Relaxed crystal structures

CaGa2O4 (P21), relaxed in r2SCAN:
{"group": "P2_1", "cell": {"a": 5.252, "b": 8.802, "c": 8.193, "beta": 95.08}, "sites": [["Ca", "2a", 0.2068, 0, 0.0372], ["Ca", "2a", 0.2553, 0.9938, 0.4713], ["Ga", "2a", 0.1931, 0.3228, 0.3263], ["Ga", "2a", 0.2177, 0.3199, 0.724], ["Ga", "2a", 0.2761, 0.6486, 0.2064], ["Ga", "2a", 0.2913, 0.6639, 0.8134], ["O", "2a", 0.0597, 0.1944, 0.8627], ["O", "2a", 0.1131, 0.8443, 0.8033], ["O", "2a", 0.0708, 0.5097, 0.7398], ["O", "2a", 0.0837, 0.2518, 0.5213], ["O", "2a", 0.3606, 0.5036, 0.3624], ["O", "2a", 0.3951, 0.5813, 0.016], ["O", "2a", 0.4, 0.1655, 0.2742], ["O", "2a", 0.4306, 0.834, 0.2621]]}
